Relaxed surfaces of Hf3ZrN (Cm)

Miller indices refer to the conventional cell with roughly a = 10.4 Å, b = 6.4 Å, c = 5.7 Å, beta = 90.1°. A slab's termination, or an adsorbate's site, needn't be the most stable one. Unless it was free, the lattice is the bulk crystal's, which may come from another functional.

A (22-1) slab (30 Hf, 10 N and 10 Zr atoms), relaxed in r2SCAN with the first 20 atoms held:
50
Lattice="6.0937 0 0 2.7048 12.5626 0 0 0 26.2895" pbc="T T F"
N 3.313 7.68 11.415
Hf 0.811 1.835 12.418
Hf 6.099 5.097 12.446
Hf 5.209 8.118 12.416
Zr 4.333 11.343 12.478
N 7.106 7.047 12.693
Hf 2.155 8.988 12.842
Zr 3.869 2.869 12.907
Hf 3 5.984 12.869
Hf 7.432 12.243 12.917
N 0.605 0.214 13.873
Hf 2.501 0.652 14.874
Zr 1.624 3.877 14.937
Hf 6.901 6.932 14.876
Hf 6.096 10.194 14.904
N 7.103 12.144 15.151
Hf 5.541 1.523 15.3
Hf 2.996 11.081 15.328
Hf 4.723 4.777 15.375
Zr 3.865 7.966 15.365
Zr 4.269 1.115 7.609
Hf 3.43 4.269 7.646
Hf 2.7 7.537 7.625
N 3.755 9.456 7.645
Hf 7.908 10.538 7.692
Hf 1.344 2.014 8.049
Zr 6.607 5.251 8.008
Hf 4.83 11.345 8.008
Hf 5.715 8.423 8.141
N 3.315 2.589 8.938
Hf 5.209 3.031 9.942
Hf 6.092 -0.001 9.958
Zr 4.308 6.249 9.977
Hf 3.482 9.31 9.996
N 1.031 1.958 10.236
Hf 3.019 0.891 10.413
Hf 2.156 3.906 10.395
Zr 6.555 10.361 10.449
Hf 7.446 7.114 10.462
N 6.673 5.281 16.341
Hf 3.346 2.768 17.308
Hf 2.479 5.646 17.321
N 6.499 10.253 17.27
Hf 6.93 12.233 17.291
Zr 7.797 8.706 17.433
Hf 4.591 9.833 17.63
Zr 1.209 0.454 17.725
Hf 6.337 3.544 17.654
Hf 5.494 6.529 17.673
N 4.407 4.631 17.8

A (221) slab (30 Hf, 10 N and 10 Zr atoms), relaxed in r2SCAN with the first 20 atoms held:
50
Lattice="6.0937 0 0 -2.7188 12.5664 0 0 0 26.279" pbc="T T F"
N 2.366 0.969 11.407
Hf 4.263 0.519 12.417
Zr 5.136 3.559 12.444
Hf -0.144 6.801 12.415
Hf 0.658 9.846 12.492
N 0.066 1.575 12.697
Hf -1.496 12.21 12.833
Hf 2.037 2.656 12.875
Zr 2.892 5.775 12.919
Hf 3.757 8.962 12.923
N -0.349 8.438 13.864
Hf -0.141 1.704 14.872
Hf 0.661 4.748 14.949
Hf 1.548 7.988 14.874
Zr 2.421 11.028 14.901
N 3.444 9.044 15.155
Hf -1.492 7.113 15.29
Hf -0.678 10.125 15.333
Zr 2.895 0.678 15.376
Hf 3.761 3.864 15.38
Zr 1.746 1.103 7.577
Hf 2.476 4.358 7.663
Hf 3.296 7.498 7.657
Hf -1.833 10.651 7.687
N 0.111 11.709 7.658
Zr -0.477 3.382 8.037
Hf 1.203 9.849 8.006
Hf 0.386 6.623 8.055
Hf 4.756 0.224 8.16
N 2.365 6.054 8.949
Hf 3.352 2.376 9.989
Hf 4.264 5.6 9.951
Zr -0.964 8.655 9.957
Hf -0.185 11.895 9.991
N 0.081 6.663 10.242
Hf 1.219 4.726 10.399
Hf 2.055 7.746 10.439
Hf 0.394 1.529 10.466
Zr 2.877 10.841 10.462
N -0.364 3.348 16.325
Hf 1.53 2.942 17.326
Zr 2.379 5.863 17.334
Hf 3.324 9.019 17.302
Hf -2.024 12.378 17.307
Hf 4.564 2.086 17.653
Hf -0.71 5.063 17.657
Zr 0.252 8.191 17.704
N 2.762 10.912 17.739
Hf 0.847 11.374 17.725
N 3.46 3.95 17.799

A (101) slab (30 Hf, 10 N and 10 Zr atoms), relaxed in r2SCAN with the first 19 atoms held:
50
Lattice="6.4201 0 0 0 11.8078 0 0 0 26.3796" pbc="T T F"
Hf 1.574 10.867 11.034
Hf 4.846 10.867 11.034
Zr 0 4.95 11.071
N 0 9.249 11.154
Hf 1.606 7.759 11.302
Hf 4.814 7.759 11.302
Zr 0 1.775 11.376
Hf 3.21 1.841 11.433
N 0 11.617 12.465
Hf 0 9.56 13.39
Hf 1.636 3.605 13.516
Hf 4.784 3.605 13.516
N 3.21 1.988 13.637
Zr 3.21 9.496 13.554
Hf 1.604 0.498 13.785
Hf 4.816 0.498 13.785
Zr 3.21 6.322 13.859
Hf 0 6.387 13.915
N 3.21 4.356 14.947
N 0 2.262 8.275
Hf 0 0.3 8.463
N 3.21 4.745 8.501
Hf 1.661 6.306 8.659
Hf 4.76 6.306 8.659
Zr 3.21 0.379 8.772
Hf 1.679 3.225 8.944
Hf 4.741 3.225 8.944
Zr 3.21 8.975 8.893
Hf 0 9.023 9.007
N 3.21 7.038 10.014
Hf 3.21 5.013 10.986
Hf 3.21 2.306 15.89
Zr 0 2.249 16
Hf 1.581 8.15 15.977
Hf 4.839 8.15 15.977
N 0 6.536 16.114
Hf 1.604 5.029 16.296
Hf 4.817 5.029 16.296
Zr 0 10.875 16.341
Hf 3.21 10.903 16.335
N 0 8.917 17.43
Hf 1.682 0.902 18.321
Hf 4.738 0.902 18.321
Hf 0 6.881 18.308
Zr 3.21 6.827 18.387
Hf 0 3.575 18.699
Hf 1.618 9.612 18.657
Hf 4.803 9.612 18.657
N 3.21 11.146 18.714
Zr 3.21 3.593 18.763

A (10-1) slab (30 Hf, 10 N and 10 Zr atoms), relaxed in r2SCAN with the first 19 atoms held:
50
Lattice="6.4201 0 0 0 11.8006 0 0 0 26.3765" pbc="T T F"
Hf 1.574 5.425 11.042
Hf 4.846 5.425 11.042
Zr 0 11.349 11.073
N 0 7.034 11.183
Hf 1.604 8.516 11.318
Hf 4.816 8.516 11.318
Zr 3.21 2.635 11.425
Hf 0 2.718 11.4
N 0 4.651 12.468
Hf 0 6.701 13.414
Hf 1.636 0.879 13.526
Hf 4.784 0.879 13.526
Zr 3.21 6.804 13.557
N 3.21 2.488 13.667
Hf 1.606 3.971 13.802
Hf 4.814 3.971 13.802
Zr 0 9.89 13.909
Hf 3.21 9.973 13.884
N 3.21 0.106 14.952
N 0 2.195 8.176
Hf 0 4.144 8.483
N 3.21 11.533 8.504
Hf 1.659 9.973 8.668
Hf 4.762 9.973 8.668
Zr 3.21 4.122 8.752
Hf 1.662 1.25 8.93
Hf 4.758 1.25 8.93
Hf 3.21 7.322 8.943
Zr 0 7.253 8.974
N 3.21 9.236 10.023
Hf 3.21 11.256 10.992
Hf 3.21 2.152 15.913
Zr 0 2.237 16.039
Hf 1.579 8.139 15.984
Hf 4.841 8.139 15.984
N 0 9.745 16.155
Zr 3.21 5.385 16.335
Hf 1.605 11.249 16.314
Hf 4.815 11.249 16.314
Hf 0 5.418 16.361
N 0 7.346 17.429
Hf 1.665 3.582 18.343
Hf 4.755 3.582 18.343
Hf 0 9.38 18.332
Zr 3.21 9.443 18.405
Hf 3.21 0.871 18.702
N 3.21 5.128 18.743
Hf 1.616 6.666 18.674
Hf 4.804 6.666 18.674
Zr 0 0.912 18.808

A (101) slab (60 Hf, 20 N and 20 Zr atoms), relaxed in r2SCAN with the first 30 atoms held:
100
Lattice="6.4201 0 0 0 23.6156 0 0 0 27.4116" pbc="T T F"
Hf 3.21 1.841 11.433
Hf 3.21 13.649 11.433
N 0 11.617 12.465
N 0 23.425 12.465
Hf 0 9.56 13.39
Hf 0 21.368 13.39
Hf 1.636 3.605 13.516
Hf 4.784 3.605 13.516
Hf 1.636 15.413 13.516
Hf 4.784 15.413 13.516
N 3.21 1.988 13.637
Zr 3.21 9.496 13.554
N 3.21 13.796 13.637
Zr 3.21 21.304 13.554
Hf 1.604 0.498 13.785
Hf 4.816 0.498 13.785
Hf 1.604 12.305 13.785
Hf 4.816 12.305 13.785
Zr 3.21 6.322 13.859
Hf 0 6.387 13.915
Zr 3.21 18.129 13.859
Hf 0 18.195 13.915
N 3.21 4.356 14.947
N 3.21 16.163 14.947
Hf 3.21 2.299 15.873
Hf 3.21 14.107 15.873
Hf 1.574 8.152 15.999
Hf 4.846 8.152 15.999
Hf 1.574 19.959 15.999
Hf 4.846 19.959 15.999
Hf 0 0.258 8.482
N 0 2.23 8.519
N 3.21 4.787 8.496
N 3.21 16.474 8.534
Hf 0 12.302 8.6
Zr 3.21 12.317 8.633
Hf 1.668 6.352 8.66
Hf 4.752 6.352 8.66
Hf 1.668 18.077 8.653
Hf 4.753 18.077 8.653
Zr 3.21 0.375 8.768
Zr 3.21 9.002 8.892
Zr 3.21 20.738 8.899
Hf 1.704 3.258 8.974
Hf 4.716 3.258 8.974
Hf 0 9.095 9.024
Hf 1.684 14.978 8.98
Hf 4.736 14.978 8.98
Hf 0 20.77 9.024
N 3.21 7.079 10.025
N 3.21 18.813 10.021
Hf 3.21 5.044 10.99
Zr 0 5.056 11.021
Hf 1.568 10.908 10.983
Hf 4.852 10.908 10.983
Zr 0 16.781 11.011
Hf 3.21 16.786 10.979
Hf 1.567 22.645 10.991
Hf 4.853 22.645 10.991
N 0 9.251 11.169
N 0 21.008 11.174
Zr 0 1.725 11.283
Hf 1.618 7.792 11.338
Hf 4.802 7.792 11.338
Hf 1.619 19.538 11.341
Hf 4.801 19.538 11.341
Zr 0 13.573 11.369
Zr 0 2.259 15.987
N 0 6.531 16.113
Zr 0 13.984 16.087
N 0 18.356 16.101
Hf 1.602 5.023 16.289
Hf 4.818 5.023 16.289
Hf 1.587 16.846 16.284
Hf 4.833 16.846 16.284
Zr 0 22.691 16.336
Hf 3.21 22.708 16.334
Zr 0 10.852 16.364
Hf 3.21 10.953 16.377
N 0 8.891 17.446
N 0 20.742 17.435
Hf 1.686 0.916 18.311
Hf 4.734 0.916 18.311
Hf 0 6.846 18.319
Hf 0 18.706 18.33
Zr 3.21 18.741 18.346
Zr 3.21 6.785 18.395
Hf 1.706 12.67 18.573
Hf 4.714 12.67 18.573
Hf 0 15.531 18.614
Hf 0 3.573 18.7
Hf 1.616 9.549 18.677
Hf 4.804 9.549 18.677
N 3.21 11.037 18.711
Hf 1.611 21.449 18.669
Hf 4.809 21.449 18.669
N 3.21 22.973 18.711
Zr 3.21 3.586 18.766
Zr 3.21 15.679 18.948
N 3.21 13.78 19.424

A (221) slab (60 Hf, 20 N and 20 Zr atoms), relaxed in r2SCAN with the first 36 atoms held:
100
Lattice="12.1875 0 0 -2.7188 12.5664 0 0 0 27.2869" pbc="T T F"
Hf 1.219 4.741 11.383
Hf 7.313 4.741 11.383
Hf 2.034 7.753 11.426
Hf 8.127 7.753 11.426
Hf 0.379 1.493 11.473
Hf 6.472 1.493 11.473
Zr 2.888 10.872 11.469
Zr 8.982 10.872 11.469
N 2.366 0.969 12.415
N 8.46 0.969 12.415
Hf 4.263 0.519 13.425
Hf 10.357 0.519 13.425
Hf -0.144 6.801 13.423
Hf 5.95 6.801 13.423
Zr 5.136 3.559 13.452
Zr 11.23 3.559 13.452
Hf 0.658 9.846 13.5
Hf 6.752 9.846 13.5
N 0.066 1.575 13.705
N 6.159 1.575 13.705
Hf -1.496 12.21 13.841
Hf 4.598 12.21 13.841
Hf 2.037 2.656 13.883
Hf 8.131 2.656 13.883
Zr 2.892 5.775 13.927
Zr 8.986 5.775 13.927
Hf 3.757 8.962 13.931
Hf 9.851 8.962 13.931
N -0.349 8.438 14.872
N 5.744 8.438 14.872
Hf -0.141 1.704 15.88
Hf 5.953 1.704 15.88
Hf 1.548 7.988 15.882
Hf 7.642 7.988 15.882
Zr 2.421 11.028 15.909
Zr 8.515 11.028 15.909
Zr 1.768 1.088 8.597
Zr 7.723 1.177 8.578
N 0.205 11.726 8.634
N 6.059 11.758 8.609
Hf 8.57 4.345 8.652
Hf 2.472 4.359 8.651
Hf 3.316 7.496 8.653
Hf 9.402 7.453 8.656
Hf -1.701 10.648 8.66
Hf 4.196 10.645 8.687
Hf 7.154 9.784 8.891
Hf 10.675 0.37 9.012
Zr -0.463 3.418 9.049
Hf 0.387 6.629 9.04
Hf 6.466 6.587 9.041
Hf 1.25 9.843 9
Zr 5.58 3.41 9.055
Hf 4.761 0.248 9.154
N 8.649 11.058 9.298
N 2.363 6.062 9.942
N 8.451 6.06 9.941
Hf 3.331 2.381 11
Hf 9.425 2.388 11.004
Hf 4.256 5.611 10.957
Hf 10.354 5.604 10.957
Zr -0.951 8.649 10.95
Zr 5.12 8.665 10.973
Hf -0.145 11.878 11.01
Hf 5.834 11.931 10.976
N 0.08 6.657 11.244
N 6.165 6.667 11.243
Hf 0.646 4.742 15.927
Hf 6.734 4.738 15.936
N 3.447 9.048 16.167
N 9.557 9.059 16.206
Hf 3.716 3.882 16.325
Hf 9.795 3.882 16.322
Hf -1.459 7.083 16.308
Hf 4.632 7.11 16.33
Hf -0.623 10.103 16.343
Hf 5.428 10.125 16.327
Zr 2.947 0.674 16.374
Zr 8.969 0.671 16.424
N 5.707 3.344 17.315
N -0.387 3.359 17.303
Hf 7.61 2.933 18.325
Hf 1.53 2.957 18.317
Zr 2.368 5.895 18.305
Zr 8.447 5.858 18.316
Hf 9.417 9.005 18.318
Hf 3.275 9.158 18.295
Hf 3.933 12.289 18.28
Hf -1.926 12.36 18.317
Hf 4.55 2.052 18.641
Hf 10.668 2.104 18.632
Hf -0.729 5.07 18.628
Hf 5.357 5.029 18.651
Zr 6.321 8.2 18.716
N 8.888 10.933 18.692
Hf 1.107 11.333 18.678
Hf 6.946 11.351 18.723
N 3.436 3.965 18.77
N 9.533 3.952 18.78
Zr 0.315 8.237 18.76

A (22-1) slab (60 Hf, 20 N and 20 Zr atoms), relaxed in r2SCAN with the first 36 atoms held:
100
Lattice="6.0937 0 0 -0.6841 25.1253 0 0 0 27.2906" pbc="T T F"
Zr 3.869 2.869 11.45
Hf 3 5.984 11.412
Hf 2.155 8.988 11.385
Zr 0.48 15.431 11.45
Hf -0.389 18.547 11.412
Hf 4.86 21.551 11.385
Hf 1.338 12.243 11.46
Hf 4.043 24.806 11.46
N 0.605 0.214 12.416
N 3.309 12.777 12.416
Hf 2.501 0.652 13.417
Hf 0.807 6.932 13.419
Hf 0.002 10.194 13.447
Hf 5.205 13.215 13.417
Hf 3.512 19.495 13.419
Hf 2.707 22.757 13.447
Zr 1.624 3.877 13.48
Zr 4.329 16.44 13.48
N 1.009 12.144 13.694
N 3.714 24.707 13.694
Hf 5.541 1.523 13.843
Hf 2.152 14.085 13.843
Hf 4.723 4.777 13.918
Zr 3.865 7.966 13.908
Hf 2.996 11.081 13.871
Hf 1.334 17.34 13.918
Zr 0.476 20.528 13.908
Hf -0.393 23.644 13.871
N 0.601 5.311 14.874
N 3.306 17.874 14.874
Hf 3.387 2.728 15.905
Hf 2.497 5.749 15.876
Hf 0.804 12.029 15.877
Hf -0.002 15.291 15.905
Hf 5.202 18.312 15.876
Hf 3.509 24.592 15.877
N 3.542 2.7 7.885
Hf 5.333 3.088 8.566
Zr 4.312 6.281 8.631
Hf 3.431 9.372 8.643
Hf 2.695 12.632 8.625
N 3.754 14.554 8.644
Zr 0.876 18.773 8.609
Hf 0.037 21.908 8.625
N 1.002 1.885 8.685
Hf 1.815 15.63 8.691
Hf 5.404 25.107 8.684
Hf 2.982 0.939 8.839
Hf 2.17 3.853 8.868
Hf 1.354 7.116 9.03
Zr 0.512 10.347 9.015
Hf 4.834 16.439 9.014
Hf 4.04 19.667 9.042
Zr 3.207 22.83 8.987
Hf 5.707 13.515 9.12
N 3.31 7.686 9.947
N -0.078 20.238 9.938
Hf 5.213 8.13 10.949
Hf 1.815 20.68 10.944
Hf 0.849 1.839 10.995
Hf -0.019 5.1 10.961
Zr 4.3 11.345 10.972
Hf 3.494 14.407 10.997
Hf 2.692 17.654 10.958
Zr 0.919 23.901 10.989
N 1.022 7.047 11.227
N 3.728 19.611 11.238
Zr 1.59 8.971 15.884
Zr 4.314 21.563 15.919
N 4.404 4.671 16.158
N 1.032 17.245 16.185
Hf 0.317 3.612 16.331
Hf 5.569 6.609 16.321
Hf 4.666 9.83 16.295
Hf 3.061 16.2 16.309
Hf 2.201 19.229 16.303
Hf 1.287 22.442 16.312
Zr 1.155 0.517 16.407
Zr 3.856 13.05 16.384
N 0.54 10.351 17.304
N 3.271 22.97 17.325
Zr 4.972 1.485 18.337
Hf 4.216 4.644 18.288
Hf 3.318 7.808 18.27
Hf 2.456 10.699 18.29
N 0.423 15.341 18.263
Hf 0.867 17.323 18.287
Hf -0.048 20.47 18.286
Hf 5.189 23.368 18.32
Zr 1.702 13.775 18.433
Hf 2.068 2.416 18.621
Hf 0.212 8.625 18.616
Hf 5.464 11.588 18.64
Hf 4.606 14.929 18.633
Hf 2.942 21.257 18.634
Zr 3.948 18.137 18.71
Hf 2.131 24.237 18.655
Zr 1.254 5.496 18.763
N 4.371 9.683 18.759
N 1 22.331 18.776

A (10-1) slab (30 Hf, 10 N and 10 Zr atoms), relaxed in r2SCAN with the first 20 atoms held:
50
Lattice="6.4201 0 0 0 11.8006 0 0 0 26.4725" pbc="T T F"
N 0 4.651 11.521
Hf 0 6.701 12.468
Hf 1.636 0.879 12.579
Hf 4.784 0.879 12.579
Zr 3.21 6.804 12.61
N 3.21 2.488 12.721
Hf 1.606 3.971 12.855
Hf 4.814 3.971 12.855
Hf 3.21 9.973 12.937
Zr 0 9.89 12.962
N 3.21 0.106 14.005
Hf 3.21 2.156 14.952
Zr 0 2.258 15.094
Hf 1.574 8.135 15.063
Hf 4.846 8.135 15.063
N 0 9.744 15.204
Hf 1.604 11.226 15.339
Hf 4.816 11.226 15.339
Zr 3.21 5.345 15.446
Hf 0 5.428 15.421
N 3.21 11.584 7.594
Hf 0 3.96 7.694
Zr 3.21 3.987 7.662
Hf 1.669 9.982 7.717
Hf 4.751 9.982 7.717
Hf 1.685 1.291 8.049
Hf 4.735 1.291 8.049
Zr 0 7.214 8.036
Hf 3.21 7.329 8.001
N 3.21 9.236 9.081
Hf 1.558 5.397 10.039
Hf 4.862 5.397 10.039
Hf 3.21 11.267 10.044
Zr 0 11.305 10.064
N 0 7.046 10.239
Hf 1.611 8.506 10.4
Hf 4.809 8.506 10.4
Zr 3.21 2.641 10.477
Hf 0 2.724 10.452
N 0 7.35 16.486
Hf 0 9.383 17.41
Zr 3.21 9.378 17.443
Hf 1.705 3.61 17.63
Hf 4.715 3.61 17.63
Zr 0 0.772 17.734
N 3.21 5.22 17.806
Hf 1.602 6.699 17.752
Hf 4.818 6.699 17.752
Hf 3.21 0.597 17.887
N 3.21 2.461 18.456

A (021) slab (24 Hf, 8 N and 8 Zr atoms), relaxed in r2SCAN with the first 18 atoms held:
40
Lattice="8.3185 0 0 -1.8629 8.102 0 0 0 26.1608" pbc="T T F"
Hf 6.001 5.112 11.219
Hf 3.55 7.042 11.179
Hf 2.797 1.042 11.273
Zr 0.217 3.103 11.265
Zr 5.673 2.008 12.148
Hf 3.22 4.004 12.098
Hf 6.447 8.056 12.096
Hf 0.623 6.135 12.157
N 3.632 2.095 13.084
N 0.093 8.072 13.077
Hf 4.012 0.074 14.011
Hf 1.56 2.004 13.971
Hf 7.263 4.106 14.065
Zr 4.683 6.167 14.057
Hf 6.952 1.097 14.949
Hf 4.458 3.018 14.888
Zr 1.821 5.072 14.94
Hf -0.632 7.068 14.89
Hf 7.134 4.187 8.371
Hf 1.863 1.812 8.513
Hf 4.743 6.097 8.536
Zr 4.193 0.027 8.559
N 0.311 3.026 9.015
Hf 7.136 1.008 9.389
Hf 4.505 3.068 9.402
Hf 1.912 4.917 9.393
Zr -0.636 7.017 9.366
N 3.901 5.02 10.258
N 5.612 7.165 10.259
N 6.418 3.032 15.867
N -0.212 5.147 15.901
Hf 0.174 3.069 16.689
Hf 5.97 5.1 16.677
Zr 2.748 0.985 16.807
Hf 3.47 7.232 16.842
Zr 8.142 0.074 17.643
Hf 5.696 2.111 17.635
Hf 3.112 3.935 17.599
Hf 0.429 5.985 17.717
N 2.411 5.801 17.858

A (42-1) slab (36 Hf, 12 N and 12 Zr atoms), relaxed in r2SCAN with the first 20 atoms held:
60
Lattice="8.3134 0 0 -3.0939 11.9189 0 0 0 25.1743" pbc="T T F"
Zr 0.99 3.223 11.341
Hf 2.253 6.201 11.314
Hf 3.468 9.075 11.298
Hf 7.98 0.198 11.35
N -1.373 11.219 11.596
N 1.396 8.261 11.677
Hf 6.285 4.325 11.918
Hf -0.61 7.371 11.921
Hf 0.581 10.286 11.916
Zr 5.028 1.422 11.977
Hf 2.097 0.844 13.197
Hf 3.516 3.885 13.249
Zr 4.839 6.91 13.24
Hf -2.211 9.888 13.213
N 5.57 2.988 13.495
N 0.026 0.03 13.576
Hf 7.524 2.055 13.815
Hf 1.821 8.012 13.817
Hf 3.239 11.058 13.82
Zr 0.564 5.11 13.876
N 2.035 0.898 7.708
Hf 4.066 1.685 7.731
Hf 5.71 4.687 7.665
Zr -1.524 7.701 7.694
Hf -0.126 10.798 7.772
N -0.688 3.892 7.854
Hf 1.129 2.925 8.046
Hf 0.069 0.043 8.185
Zr 2.626 5.967 8.232
Hf 3.837 8.952 8.235
Hf 6.793 2.457 9.426
Hf -0.3 5.405 9.429
Zr 2.361 11.468 9.435
Hf 0.982 8.356 9.472
N 3.111 7.565 9.651
N 5.91 4.565 9.813
Hf 3.861 3.712 9.959
Hf 5.086 6.609 10.02
Zr -1.916 9.711 10.002
Hf 2.422 0.661 10.059
Hf 4.721 1.648 15.111
Hf 5.947 4.53 15.129
Hf -1.007 7.62 15.062
Zr 0.386 10.577 15.255
N 3.842 3.712 15.427
N 1.044 6.675 15.426
Hf 1.818 2.811 15.741
Hf 3.046 5.736 15.717
Zr 4.348 8.808 15.736
Hf -2.583 11.771 15.717
Hf 0.161 5.366 16.918
Hf 1.351 8.166 16.929
Zr 7.258 2.333 16.983
Hf 3.034 11.28 17.031
N 4.931 10.386 17.189
Hf 4.26 3.498 17.447
Hf 5.691 6.571 17.378
Zr 3.046 0.581 17.516
N -0.627 7.36 17.515
Hf -1.563 9.392 17.499
